Relaxed structures: amorphous Si51K28P16Li5 oxide

A learned potential made each cell by melting and quenching, and DFT then relaxed it at 0 K.

A cell of the glass, with its volume free (K10Li2O59P6Si19), relaxed in r2SCAN+rVV10:
96
Lattice="11.3692 0 0 0 11.3692 0 0 0 11.3692" pbc="T T T"
O 4.015 4.152 0.275
O 7.464 0.193 0.485
O 4.245 7.736 0.521
O 10.076 11.096 0.479
P 3.191 2.948 0.606
O 3.857 1.614 0.669
K 2.057 6.026 0.697
O 10.663 3.065 0.784
Si 0.235 11.356 0.889
P 9.93 4.294 1.1
K 6.761 5.895 1.244
O 0.827 9.775 1.159
O 10.874 5.388 1.701
O 9.004 7.35 1.743
P 4.485 8.179 1.92
O 2.368 3.274 1.951
O 3.827 9.658 2.066
O 0.518 0.76 2.208
O 8.817 4.134 2.248
O 0.392 7.634 2.258
Li 0.409 2.541 2.35
Si 10.3 6.821 2.387
K 5.826 1.154 2.5
O 5.853 8.176 2.487
P 0.44 9.169 2.532
K 8.071 9.699 2.491
O 3.534 7.266 2.859
O 10.573 9.648 3.172
Si 3.058 3.458 3.485
O 1.652 9.359 3.489
Si 3.094 10.123 3.462
O 10.31 2.623 3.625
O 4.576 3.137 3.574
P 8.966 3.244 3.655
O 3.087 0.313 3.765
O 7.691 2.524 3.789
O 2.699 5.036 3.859
Li 10.738 0.637 3.972
O 10.221 6.558 4.02
Si 3.467 6.382 4.231
O 2.017 2.613 4.429
O 7.55 6.48 4.426
O 3.934 9.381 4.606
O 9.006 4.359 4.811
Si 9.027 5.982 4.92
O 4.954 6.138 4.872
Si 2.151 1.053 4.965
O 9.202 0.211 5.056
O 0.801 0.32 5.221
Si 6.311 6.839 5.401
O 2.598 7.116 5.401
O 6.166 8.435 5.546
K 5.951 3.321 5.704
K 10.9 9.496 5.825
Si 4.9 9.381 5.867
O 5.428 10.848 6.155
O 3.105 1.092 6.3
Si 8.893 0.58 6.531
O 9.222 6.468 6.46
K 0.807 3.874 6.776
O 7.336 1.128 6.854
O 6.69 6.258 6.901
Si 2.75 7.684 6.898
O 3.997 8.705 7.06
O 9.815 1.696 7.317
Si 6.096 0.258 7.407
O 1.308 8.222 7.508
O 9.034 10.588 7.487
O 3.472 3.391 7.635
Si 8.111 6.735 7.643
Si 3.48 1.826 7.702
O 7.996 8.289 8.008
O 5 1.227 8.073
O 2.781 6.523 8.068
O 0.284 5.985 8.376
Si 8.091 9.809 8.541
O 6.598 10.509 8.475
P 1.297 7.01 8.668
O 2.553 1.181 8.921
Si 9.899 2.088 8.892
O 9.301 3.574 9.038
O 8.397 5.959 8.99
O 0.122 2.18 9.216
K 4.668 5.072 9.256
O 9.052 1.101 9.842
Si 8.362 4.589 9.872
Si 1.436 1.663 9.991
O 1.493 7.599 10.012
O 8.618 9.909 10.048
O 6.905 4.184 10.251
K 6.008 1.848 10.528
K 2.989 9.78 10.589
O 1.089 0.379 10.912
O 1.992 2.898 10.915
Si 8.732 11.292 10.969
O 9.186 4.955 11.3

A cell of the glass, with its volume free (K12Li2O62P6Si20), relaxed in r2SCAN+rVV10:
102
Lattice="11.8546 0 0 0 11.8546 0 0 0 11.8546" pbc="T T T"
O 6.814 0.271 -0.001
O 10.836 3.288 0.324
O 2.664 7.115 0.452
Si 1.303 8.012 0.539
Si 7.936 1.251 0.615
Si 5.436 11.49 0.634
O 11.629 0.148 0.665
K 7.028 4.666 0.736
P 6.25 8.643 0.737
O 9.194 0.337 1.033
O 5.169 7.584 1.16
O 7.538 8.173 1.262
O 5.835 10.013 1.347
K 2.367 0.412 1.461
Si 3.747 6.94 1.631
O 10.336 10.016 1.601
P 10.476 11.469 1.559
K 10.099 7.329 1.811
O 7.278 2.021 1.887
Si 11.197 3.608 1.912
O 3.941 5.344 1.895
O 5.108 0.569 1.967
O 11.665 5.082 2.11
O 0.921 8.211 2.079
O 4.948 3.15 2.347
O 0.437 2.43 2.499
Si 5.863 1.827 2.674
O 10.005 2.913 2.875
O 10.717 0.26 2.959
O 3.303 7.718 2.968
P 4.728 4.571 3.068
O 2.334 10.271 3.124
O 6.063 5.24 3.213
Si 1.991 8.758 3.258
Si 11.094 1.816 3.51
K 6.232 7.919 3.731
O 6.155 1.676 4.248
O 3.871 4.41 4.258
K 1.357 5.262 4.384
O 1.382 8.198 4.651
K 1.761 0.087 5.011
O 11.359 1.657 5.039
O 4.568 11.82 5.448
Si 5.649 1.237 5.757
O 7.377 7.175 5.894
K 9.737 11.543 5.926
K 6.169 4.761 5.951
O 6.11 9.459 6.042
O 11.345 9.613 6.015
Si 0.8 8.746 6.1
Si 5.415 10.841 6.491
O 6.641 0.11 6.573
O 5.355 2.417 6.734
O 0.455 7.299 6.844
O 4.859 7.315 6.771
Si 6.369 7.987 6.773
O 2.097 9.552 6.761
O 1.449 4.75 6.946
K 9.709 7.468 6.891
K 0.366 2.525 7.403
O 10.208 4.837 7.434
O 2.216 0.285 7.593
Si 1.234 6.106 7.668
O 4.42 10.544 7.74
Si 2.736 10.673 7.765
O 8.211 3.311 7.908
O 2.571 6.941 8.1
Li 6.491 2.73 8.221
Si 4.129 6.89 8.152
O 6.828 8.146 8.341
P 9.234 4.274 8.385
O 4.715 5.359 8.421
O 8.426 5.515 9.093
O 0.528 5.985 9.193
O 2.547 10.094 9.317
O 4.63 7.83 9.383
O 0.337 8.666 9.418
K 3.615 1.624 9.534
O 10.011 3.717 9.658
O 10.136 7.185 9.711
O 5.871 3.586 9.769
Si 6.268 7.641 9.839
P 5.072 4.846 9.888
Si 11.737 7.224 9.965
Si 1.165 9.872 10.11
O 0.248 11.176 10.098
Li 4.265 9.839 10.201
P 8.904 6.428 10.294
O 10.626 1.36 10.401
O 6.032 6.033 10.388
O 7.891 7.542 10.405
O 3.863 4.756 10.743
Si 9.966 2.731 10.946
Si 0.153 0.695 10.967
O 1.414 1.617 11.016
O 6.018 8.83 11.065
O 8.441 2.4 11.438
O 4.289 11.335 11.441
K 1.507 4.413 11.519
O 9.191 5.694 11.54
O 0.17 7.172 11.57
O 1.553 9.419 11.626

A cell of the glass, with its volume free (K10Li2O61P6Si20), relaxed in r2SCAN+rVV10:
99
Lattice="11.4352 0 0 0 11.4352 0 0 0 11.4352" pbc="T T T"
P 3.313 2.176 0.078
P 5.606 6.153 0.106
O 1.507 10.351 0.069
O 7.032 0.506 0.154
K 2.08 5.681 0.209
O 10.098 9.399 0.242
O 5.076 10.186 0.174
O 5.396 7.695 0.371
O 2.307 3.14 0.62
Si 10.911 1.86 0.867
Si 10.77 8.07 0.916
O 3.204 0.901 1.02
O 9.454 1.191 0.976
K 6.753 3.272 1.312
O 3.119 8.768 1.288
P 1.82 9.642 1.316
O 10.788 3.408 1.394
O 5.309 5.587 1.569
O 0.655 8.72 1.793
O 0.491 1.086 1.851
O 9.73 7.669 2.115
Si 2.049 0.845 2.168
O 2.065 10.651 2.559
O 7.473 6.407 2.847
Si 10.602 3.786 2.962
O 9.827 5.186 3.025
Si 5.881 6.071 3.028
O 2.997 4.722 3.103
Si 9.044 6.603 3.101
O 2.461 1.891 3.338
Li 3.156 6.578 3.415
Si 2.23 3.501 3.674
O 0.592 3.787 3.744
O 5.874 4.52 3.719
O 9.763 2.663 3.753
O 4.978 7.087 3.797
K 10.994 9.697 4.041
O 1.765 7.733 4.225
O 9.329 0.09 4.412
K 6.727 0.4 4.388
O 9.266 7.233 4.573
Si 9.667 1.52 4.917
P 5.896 4.131 5.21
O 2.497 3.416 5.35
K 4.309 9.076 5.306
O 5.747 2.68 5.42
Li 0.462 3.358 5.714
O 7.179 4.835 5.704
P 1.548 7.38 5.663
O 11.078 1.59 5.888
O 8.524 2.14 5.914
O 2.454 6.092 5.908
O 0.085 6.829 5.883
O 4.714 4.875 5.958
Si 9.927 7.164 6.033
Si 3.118 4.66 6.173
O 9.811 8.674 6.577
O 5.578 11.057 6.642
O 1.923 8.412 6.667
O 9.192 6.06 6.924
O 0.421 4.311 7.244
Si 7.742 5.34 7.21
K 3.773 1.39 7.289
O 8.05 10.497 7.444
Si 10.966 1.066 7.456
Si 8.349 2.342 7.519
O 10.708 10.906 7.457
Si 9.49 9.831 7.651
O 2.882 4.29 7.76
Si 6.645 11.29 7.783
O 8.148 3.896 7.889
O 7.073 1.456 7.972
O 6.677 6.121 8.009
O 9.762 1.859 8.163
O 0.906 1.39 8.273
P 1.38 4.705 8.315
K 4.258 6.94 8.354
O 1.453 6.086 8.821
O 9.616 9.134 9.113
K 1.052 8.65 9.299
O 6.072 10.916 9.264
O 1.191 3.733 9.537
K 6.003 3.788 9.472
Si 1.174 2.109 9.723
O 2.693 1.638 10.104
O 3.491 8.557 10.07
O 9.138 11.432 10.165
K 9.441 5.12 10.35
Si 9.105 9.836 10.5
O 8.256 2.651 10.551
O 4.536 5.64 10.633
O 0.023 1.784 10.78
Si 6.405 10.64 10.83
O 7.565 9.475 10.855
Si 8.456 1.195 11.085
O 7.014 5.776 11.222
O 4.73 2.51 11.293
O 11.204 6.936 11.381
Si 4.229 8.8 11.408

A cell of the glass, with its volume free (K11Li2O62P7Si19), relaxed in r2SCAN+rVV10:
101
Lattice="11.6115 0 0 0 11.6115 0 0 0 11.6115" pbc="T T T"
O 5.271 1.313 0.275
O 1.829 0.119 0.64
Si 8.367 2.804 0.639
O 5.016 3.931 0.619
O 10.406 11.238 0.635
O 2.857 2.422 0.756
Si 5.608 11.47 0.927
Si 4.464 2.496 1.053
O 8.818 4.289 1.079
O 4.97 7.459 1.08
Li 10.619 7.587 1.14
K 1.642 4.975 1.317
Li 2.734 10.182 1.289
P 1.753 1.41 1.392
O 10.79 5.65 1.513
O 0.509 2.178 1.571
K 7.491 8.198 1.595
O 6.969 11.205 1.75
O 7.815 2.016 1.927
O 4.402 11.245 2.023
O 0.817 7.795 2.107
O 9.822 9.091 2.112
Si 10.203 10.594 2.149
P 9.727 4.895 2.231
O 4.665 2.2 2.629
Si 7.731 0.622 2.765
O 8.667 5.981 2.787
O 2.362 1.169 2.888
O 9.235 0.045 2.976
O 0.03 10.849 3.032
Si 3.947 0.808 3.137
O 10.066 3.918 3.284
O 2.441 10.165 3.297
K 4.365 8.3 3.403
P 0.811 7.448 3.547
O 6.779 7.035 3.933
P 1.12 10.266 3.959
O 6.834 0.781 4.063
P 7.728 5.903 4.094
O 1.964 6.652 4.068
O 11.048 6.858 4.071
K 11.165 1.84 4.154
O 7.172 4.554 4.352
O 0.72 8.825 4.452
O 4.405 0.564 4.637
O 6.193 9.927 4.579
K 4.718 5.404 4.937
Si 5.86 11.471 5.152
O 8.809 6.198 5.251
O 1.082 11.105 5.256
Si 10.096 7.158 5.363
O 9.7 8.716 5.757
O 4.843 7.894 6.044
Si 5.705 9.2 6.039
O 6.823 0.428 6.436
O 4.882 10.585 6.429
K 7.51 3.085 6.488
K 2.288 7.522 6.607
O 10.964 7.004 6.776
O 4.563 3.883 7.01
O 7.069 9.366 7
Si 0.817 11.05 6.954
O 11.247 0.537 7.129
Si 10.533 8.583 7.189
O 0.211 9.542 7.229
K 3.95 1.358 7.375
Si 7.38 10.902 7.473
O 8.948 11.161 7.735
O 2.094 11.253 7.816
Si 9.969 0.801 8.148
O 9.367 2.234 8.078
Si 4.598 4.667 8.356
O 5.634 5.946 8.377
O 9.832 8.65 8.614
O 3.127 5.328 8.766
K 3.969 9.831 8.847
O 6.589 11.066 8.911
O 7.797 7.143 9.207
O 2.108 7.588 9.164
O 5.119 3.717 9.615
Si 6.331 6.673 9.628
O 10.497 0.334 9.691
P 2.349 6.252 9.789
Si 8.952 8.104 9.879
O 5.324 7.867 10.208
K 10.335 4.853 10.298
K 0.691 9.736 10.316
O 1.226 5.487 10.378
Si 7.17 10.668 10.362
O 8.032 9.33 10.45
O 8.129 0.226 10.922
Si 5.993 4.085 10.929
O 6.499 5.612 10.85
O 3.429 6.453 11.009
O 9.848 7.472 10.99
Si 9.726 0.553 11.098
O 7.254 3.096 11.107
O 5.809 10.491 11.272
P 4.261 7.769 11.43
O 3.37 8.978 11.424
O 9.66 2.109 11.566

A cell of the glass, with its volume free (K11LiO61P6Si20), relaxed in r2SCAN+rVV10:
99
Lattice="11.7119 0 0 0 11.7119 0 0 0 11.7119" pbc="T T T"
O 8.856 7.409 0.018
Si 0.999 9.169 0.037
Si 10.954 3.945 0.08
O 5.346 11.318 0.082
Si 6.379 4.811 0.332
O 2.713 0.208 0.587
Si 4.301 0.643 0.584
O 10.392 5.331 0.744
Si 8.912 5.97 0.703
O 5.852 6.185 0.848
O 0.539 10.552 0.766
O 1.775 8.287 1.147
K 6.128 8.965 1.108
O 9.378 0.94 1.333
O 11.045 2.91 1.398
O 6.445 3.494 1.357
Si 1.673 11.325 1.655
Li 4.444 6.524 1.927
K 2.756 3.37 1.967
P 9.934 2.07 2.09
O 4.456 1.159 2.166
O 8.481 6.063 2.286
O 3.886 8.222 2.415
O 1.064 0.847 2.501
O 8.854 3.109 2.546
P 2.461 8.609 2.579
O 2.331 10.209 2.647
Si 7.2 3.052 2.702
O 8.092 8.458 3.029
O 6.891 1.504 3.075
O 4.354 5.079 3.086
O 5.854 10.716 3.135
Si 5.536 0.617 3.228
O 10.594 1.577 3.431
P 7.969 7.039 3.391
O 1.64 7.968 3.643
O 6.504 6.632 3.705
K 8.691 10.944 3.67
P 0.468 1.466 3.855
O 6.769 4.031 3.901
O 1 2.845 3.985
Si 5.632 5.219 3.973
K 0.077 5.764 4.145
O 8.843 6.597 4.599
Si 5.256 10.497 4.726
O 5.006 0.485 4.768
O 0.532 0.469 4.944
O 4.002 9.682 5.106
O 5.247 5.37 5.541
O 6.634 10.071 5.494
K 3.138 7.545 5.969
Si 9.309 7.154 6.119
O 9.219 0.026 6.181
O 8.758 8.717 6.204
O 10.851 7.04 6.25
K 11.232 9.967 6.361
K 2.733 11.615 6.383
Si 7.387 9.41 6.733
O 5.467 3.115 7.011
Si 5.072 4.664 6.956
O 7.281 1.315 7.136
O 8.321 6.3 7.135
O 3.482 4.909 7.34
P 8.444 0.283 7.428
O 6.518 8.219 7.464
O 4.751 0.496 7.726
Si 5.779 1.654 7.748
O 7.679 10.614 7.808
O 5.946 5.567 7.99
Si 7.039 6.762 8.03
O 2.882 9.165 8.147
O 1.059 10.9 8.548
O 9.164 0.755 8.65
O 1.197 4.007 8.72
Si 2.806 4.437 8.725
O 0.531 8.472 8.676
P 1.673 9.58 8.897
K 8.347 3.745 9.022
K 11.621 1.457 9.174
O 3.678 3.223 9.288
O 9.667 8.124 9.333
O 6.069 2.102 9.353
K 5.147 10.122 9.366
O 7.434 6.891 9.578
O 11.487 6.156 9.685
Si 11.181 7.753 9.685
O 2.502 5.654 9.81
Si 0.947 5.093 9.976
Si 4.937 2.859 10.244
Si 8.317 8.075 10.324
O 10.294 3.296 10.543
O 7.538 9.399 10.546
O 1.975 9.491 10.467
O 5.597 4.232 10.744
K 7.886 0.188 10.963
O 11.481 8.326 11.179
O 0.808 4.374 11.432
O 4.299 2.058 11.475
O 7.977 4.909 11.635

A cell of the glass, with its volume free (K11Li3O62P6Si20), relaxed in r2SCAN+rVV10:
102
Lattice="11.8322 0 0 0 11.8322 0 0 0 11.8322" pbc="T T T"
P 3.16 6.479 0.286
O 2.698 1.186 0.418
O 11.551 2.7 0.368
O 8.664 4.79 0.433
O 4.319 7.439 0.403
O 3.594 5.038 0.497
O 1.337 10.626 0.485
O 4.665 11.34 0.578
O 9.612 0.848 0.748
K 6.645 8.482 0.756
K 7.268 2.334 0.938
O 1.878 6.903 0.934
P 9.137 11.131 0.91
O 7.662 11.179 1.08
Li 3.231 3.287 1.212
Si 1.839 0.042 1.271
K 11.515 5.419 1.314
K 0.1 8.695 1.65
Si 0.362 2.517 1.909
O 9.96 10.464 1.943
O 0.673 0.917 2.035
O 1.556 3.508 2.084
Si 4.475 11.222 2.205
O 2.887 11.428 2.515
O 10.908 2.91 2.812
K 4.982 5.583 2.775
O 4.988 9.783 2.758
O 5.325 0.55 2.936
O 4.178 3.011 2.989
O 6.259 7.752 3.344
O 0.26 6.723 3.494
Si 5.072 1.949 3.724
Li 2.462 3.262 3.689
O 6.645 2.468 3.802
K 8.286 11.821 3.845
P 5.843 9.061 3.925
O 8.886 3.733 4.11
Si 10.294 2.877 4.315
O 2.911 7.011 4.418
Si 1.366 6.411 4.528
O 6.825 9.986 4.513
K 0.865 11.736 4.491
Si 7.465 3.455 4.781
O 10.155 1.42 4.892
O 1.454 2.31 5.027
O 6.605 4.801 5.042
O 1.685 4.895 5.03
O 4.73 8.796 5.058
O 4.571 1.575 5.24
O 11.116 3.909 5.298
Si 3.946 7.491 5.571
Si 0.849 3.616 5.655
K 9.885 6.321 5.841
O 0.803 7.201 5.967
O 7.692 2.72 6.219
O 4.835 6.3 6.187
Si 6.34 5.646 6.454
Li 10.755 1.001 6.591
Si 4.265 1.654 6.806
O 7.447 6.667 6.83
O 2.984 8.085 6.809
O 11.769 11.232 6.818
O 3.448 2.994 7.238
P 1.549 7.657 7.206
O 0.919 3.698 7.298
O 3.471 0.365 7.403
O 5.671 1.766 7.62
Si 6.818 2.888 7.559
O 6.206 4.396 7.602
O 0.86 8.831 7.836
O 10.159 2.165 8.006
Si 0.356 10.408 8.066
Si 2.142 3.161 8.189
O 1.7 6.501 8.17
O 10.598 7.009 8.386
K 8.222 8.171 8.658
Si 2.686 0.351 8.845
O 7.77 2.495 8.849
O 1.875 1.756 8.95
O 1.656 10.941 8.902
P 9.185 1.893 9.065
O 10.923 10.177 9.106
O 9.021 0.316 9.277
O 2.445 4.28 9.328
Si 1.754 5.707 9.615
Si 10.602 6.158 9.682
O 9.358 5.021 9.781
O 3.745 0.146 10.048
Si 10.211 11.243 10.048
O 0.241 5.566 10.152
K 5.271 4.562 10.347
O 9.53 2.42 10.496
O 2.785 6.579 10.48
O 11.26 0.516 10.602
O 7.423 6.434 10.747
K 2.997 9.37 10.904
P 8.69 5.705 11.092
O 9.936 6.783 11.142
O 9.472 10.494 11.286
O 5.066 2.094 11.448
Si 4.137 0.835 11.51
Si 10.574 1.661 11.528
